Relaxed structures: WSSe on MgPSe3

In the stack, the two sheets are strained by up to about 3% to share a cell.

The stack (Mg6P6S13Se31W13), relaxed in r2SCAN+rVV10:
69
Lattice="11.375 0 0 -5.6875 9.851 0 0 0 24.2046" pbc="T T F"
Se 3.818 2.123 7.017
Se -0.072 2.2 7.021
Se 7.628 2.245 7.018
Se -1.869 5.406 7.021
Se 1.941 5.529 7.02
Se 5.618 5.482 7.018
Se 3.819 8.688 7.021
Se -3.747 8.814 7.021
Se -0.072 8.766 7.021
P 3.792 0.003 7.611
P 9.477 3.283 7.613
P 3.794 6.564 7.611
Mg 0 0 8.749
Mg 7.584 0 8.656
Mg 1.896 3.284 8.656
Mg 5.687 3.283 8.748
Mg -3.792 6.568 8.656
Mg 0 6.567 8.749
P 3.791 0.005 9.82
P 9.477 3.284 9.822
P 3.794 6.563 9.82
Se 5.651 1.046 10.394
Se 1.964 1.09 10.407
Se 9.458 1.158 10.404
Se -0.048 4.322 10.41
Se 3.765 4.436 10.405
Se 7.647 4.369 10.407
Se 1.968 7.647 10.398
Se 5.645 7.604 10.408
Se -1.926 7.732 10.402
Se 8.179 1.179 13.948
Se -0.126 1.939 13.94
Se 2.936 2.697 13.942
Se 5.995 3.452 13.939
Se -2.309 4.211 13.945
Se 3.809 5.734 13.946
Se 6.876 6.484 13.941
Se 4.68 8.761 13.944
Se -3.625 9.511 13.946
Se 5.118 0.416 13.957
Se 0.753 4.974 13.951
Se -1.434 7.238 13.958
Se 1.616 8.005 13.961
W 0.309 0.17 15.674
W 3.37 0.928 15.68
W 6.432 1.686 15.68
W 9.498 2.442 15.676
W 1.186 3.201 15.677
W 4.248 3.96 15.675
W 7.311 4.715 15.673
W -1.001 5.472 15.684
W 2.061 6.234 15.684
W 5.124 6.992 15.676
W -3.189 7.745 15.681
W -0.13 8.505 15.692
W 2.935 9.265 15.683
S 5.119 0.426 17.243
S 8.185 1.183 17.238
S -0.128 1.937 17.235
S 2.936 2.698 17.237
S 5.998 3.456 17.234
S -2.317 4.209 17.237
S 0.749 4.967 17.24
S 3.814 5.727 17.237
S 6.872 6.482 17.236
S -1.442 7.239 17.245
S 1.625 8.001 17.245
S 4.687 8.758 17.237
S -3.631 9.515 17.237
